Relaxed structures from a DFT study of the aqueous equilibrium [PbF2(H2O)] + F⁻ ⇌ [PbF3]⁻ + H2O

They can include metastable forms and fragments. Learned potentials proposed many of the starting structures.

A dissolved species (3 F and 1 Pb atoms, charge -1, singlet), relaxed in B3LYP-D4 in a continuum of water:
4
pbc="F F F"
Pb 0.544 0.248 -0.778
F -1.285 1.314 -0.065
F -0.521 -1.695 -0.493
F 1.262 0.133 1.335

A dissolved species with 12 outer waters (3 F, 24 H, 12 O and 1 Pb atoms, charge -1, singlet), relaxed in B3LYP-D4 in a continuum of water:
40
pbc="F F F"
Pb 2.195 -1.224 -1.533
F 0.192 -0.206 -1.267
F 1.054 -3.167 -1.354
F 2.384 -1.256 0.734
O -0.52 -3.416 0.849
H -0.943 -2.554 1.062
H 0.022 -3.262 0.045
O 3.41 -3.4 1.893
H 3.05 -2.569 1.494
H 4.36 -3.237 1.994
O -2.159 -0.134 -2.535
H -2.079 0.751 -2.957
H -1.277 -0.263 -2.111
O -0.058 2.427 -1.168
H -0.744 2.567 -0.473
H 0.061 1.444 -1.19
O 2.112 1.108 1.936
H 2.238 0.237 1.491
H 2.254 1.781 1.23
O -1.625 2.471 -3.449
H -1.053 2.578 -2.649
H -2.352 3.1 -3.322
O 2.397 2.982 -0.107
H 2.425 3.895 0.216
H 1.497 2.877 -0.509
O -3.389 0.365 -0.187
H -4.352 0.282 -0.247
H -3.032 0.173 -1.098
O -0.536 1.128 2.656
H 0.413 1.153 2.377
H -1.008 1.732 2.043
O -1.841 -1.107 1.648
H -1.315 -0.367 2.037
H -2.426 -0.664 0.996
O -2.04 2.545 0.748
H -2.594 3.326 0.891
H -2.645 1.832 0.42
O 2.759 -5.011 -0.328
H 2.121 -4.395 -0.75
H 3.046 -4.523 0.475

A dissolved species with 12 outer waters (3 F, 28 H, 14 O and 1 Pb atoms, charge -1, singlet), relaxed in B3LYP-D4 in a continuum of water:
46
pbc="F F F"
Pb 0.71 0.714 -0.353
F -1.362 1.645 -0.061
F 0.315 1.007 -2.645
F 1.512 2.938 -0.421
O 1.097 1.158 2.515
O -0.662 -1.723 -0.87
H 1.689 1.942 2.45
H 1.655 0.375 2.735
H -0.016 -2.377 -0.505
H -0.564 -1.74 -1.853
O -0.382 -1.333 -3.572
H -0.092 -0.416 -3.318
H 0.404 -1.749 -3.957
O 2.544 1.684 -3.968
H 1.711 1.425 -3.508
H 2.955 2.33 -3.353
O 2.477 3.483 1.951
H 2.159 3.345 1.019
H 3.442 3.424 1.902
O -2.145 -1.462 2.717
H -1.981 -0.485 2.681
H -2.551 -1.679 1.847
O -3.111 -1.942 0.153
H -3.556 -2.765 -0.098
H -2.215 -1.967 -0.283
O -1.628 1.235 2.578
H -0.652 1.233 2.716
H -1.691 1.429 1.614
O 1.036 -3.47 0.366
H 0.759 -3.265 1.293
H 1.958 -3.177 0.31
O 0.187 -2.762 2.872
H -0.688 -2.277 2.831
H 0.077 -3.46 3.535
O -3.602 0.572 -0.98
H -3.566 -0.335 -0.604
H -2.772 0.998 -0.652
O 2.418 -1.181 3.08
H 2.98 -1.443 2.335
H 1.632 -1.778 3.027
O -3.398 0.417 -3.706
H -4.153 0.919 -4.045
H -3.482 0.474 -2.72
O 3.489 3.516 -2.045
H 4.3 3.215 -1.608
H 2.76 3.31 -1.403
